Relaxed structures: Pm-3m ErMg(110) on Ama2 Sr2GeSe4(100)

4 cells of ErMg(110) on 2 of Sr2GeSe4(100), with [001] along [001]; the film is strained by −0.4% and −0.8% in the plane and +0.4% along its normal. The learned potential PET-MAD placed the film on the substrate, for up to three pairs of terminations. DFT then relaxed up to 6 Å on each side of the interface, with the rest of the substrate held and the rest of the film rigid, and the same atoms of each slab alone.

The interface (20 Er, 8 Ge, 20 Mg, 32 Se and 16 Sr atoms), relaxed in r2SCAN+rVV10:
96
Lattice="4.2842 6.0814 0 -8.6325 6.0814 0 0 0 46.08" pbc="T T F"
Sr -8.513 6.021 6.751
Se 1.458 6.851 6.989
Se -5.486 6.53 7.067
Se -2.142 7.583 8.544
Se -2.486 4.255 8.77
Ge -4.462 7.771 8.804
Ge -2.149 1.953 8.919
Se -4.857 10.132 8.884
Se 0.225 1.731 8.996
Sr 0.637 4.69 9.053
Sr -5.51 4.27 9.278
Se -5.17 6.9 10.893
Se 1.234 7.047 10.893
Sr -2.142 6.195 11.364
Sr -4.351 12.145 11.443
Se -0.351 3.495 12.068
Se -2.526 9.577 12.068
Sr -2.434 2.212 14.017
Ge -6.107 4.638 14.017
Ge 0.352 4.638 14.017
Se -3.778 5.083 14.017
Se 2.68 5.083 14.017
Se -7.174 6.765 14.017
Se -0.715 6.765 14.017
Sr -4.608 8.293 14.017
Se -0.351 3.495 15.965
Se -2.526 9.577 15.965
Sr 0.001 0.002 16.59
Sr -2.173 6.083 16.59
Se -5.223 6.927 17.216
Se 1.236 6.927 17.216
Se 0.153 1.604 19.164
Ge -2.209 1.893 19.164
Se -2.574 4.235 19.164
Sr -5.73 4.534 19.164
Sr 0.728 4.534 19.164
Se -2.021 7.685 19.164
Ge -4.383 7.974 19.164
Se -4.748 10.316 19.164
Se -5.223 6.927 21.112
Se 1.236 6.927 21.112
Sr -2.158 6.123 21.734
Sr -4.372 12.116 21.773
Se 0.022 3.395 22.41
Se -2.838 9.143 22.857
Sr -5.858 8.61 23.672
Se -3.933 4.995 24.005
Sr -2.402 2.383 24.074
Ge -6.412 5.058 24.149
Ge 0.212 5.292 24.052
Se 2.625 5.455 24.433
Sr -2.497 7.24 25.503
Se -0.67 4.092 26.276
Se -5.687 7.574 26.49
Se 0.353 7.767 26.547
Se -2.777 10.192 26.492
Mg 1.001 2.881 28.133
Er -2.276 2.895 28.397
Mg 3.03 5.891 28.385
Mg -1.183 9.016 28.4
Er -6.625 5.919 28.517
Er -0.207 5.862 28.475
Er -4.434 8.971 28.494
Mg -3.45 5.881 28.669
Er -0.139 1.403 30.896
Er 1.961 4.342 30.917
Mg 0.927 7.419 31.043
Er -2.306 7.486 31.034
Er -4.504 4.337 31.076
Mg -1.302 4.41 31.092
Mg -5.516 7.407 31.095
Mg -3.457 10.505 31.115
Er -2.326 2.874 33.728
Mg 0.903 2.874 33.728
Er -6.642 5.915 33.728
Mg -3.413 5.915 33.728
Er -0.184 5.915 33.728
Mg 3.045 5.915 33.728
Er -4.5 8.956 33.728
Mg -1.271 8.956 33.728
Mg -1.249 4.392 36.381
Mg -5.565 7.433 36.381
Mg 0.894 7.433 36.381
Mg -3.423 10.473 36.381
Er -0.166 1.349 36.475
Er -4.482 4.39 36.475
Er 1.976 4.39 36.475
Er -2.34 7.431 36.475
Er -2.315 2.867 39.012
Er -6.631 5.908 39.012
Er -0.173 5.908 39.012
Er -4.489 8.949 39.012
Mg 0.917 2.868 39.178
Mg -3.399 5.909 39.178
Mg 3.06 5.909 39.178
Mg -1.257 8.95 39.178

The strained slab of Pm-3m ErMg(110) alone (20 Er and 20 Mg atoms), relaxed in r2SCAN+rVV10:
40
Lattice="4.2842 6.0814 0 -8.6325 6.0814 0 0 0 24" pbc="T T F"
Mg 0.563 2.622 6.49
Mg -3.753 5.662 6.49
Mg 2.705 5.662 6.49
Mg -1.611 8.703 6.49
Er -2.666 2.621 6.881
Er -6.982 5.662 6.881
Er -0.524 5.662 6.881
Er -4.84 8.703 6.881
Er -0.508 1.101 9.212
Er -4.825 4.142 9.212
Er 1.634 4.142 9.212
Er -2.683 7.183 9.212
Mg -1.596 4.142 9.444
Mg -5.912 7.183 9.444
Mg 0.546 7.183 9.444
Mg -3.77 10.223 9.444
Er -2.671 2.625 12.005
Mg 0.558 2.625 12.005
Er -6.987 5.665 12.005
Mg -3.758 5.665 12.005
Er -0.529 5.665 12.005
Mg 2.7 5.665 12.005
Er -4.845 8.706 12.005
Mg -1.616 8.706 12.005
Mg -1.594 4.142 14.657
Mg -5.91 7.183 14.657
Mg 0.548 7.183 14.657
Mg -3.768 10.224 14.657
Er -0.511 1.1 14.751
Er -4.827 4.14 14.751
Er 1.631 4.14 14.751
Er -2.685 7.181 14.751
Er -2.66 2.618 17.288
Er -6.976 5.658 17.288
Er -0.518 5.658 17.288
Er -4.834 8.699 17.288
Mg 0.572 2.619 17.455
Mg -3.744 5.659 17.455
Mg 2.714 5.659 17.455
Mg -1.602 8.7 17.455
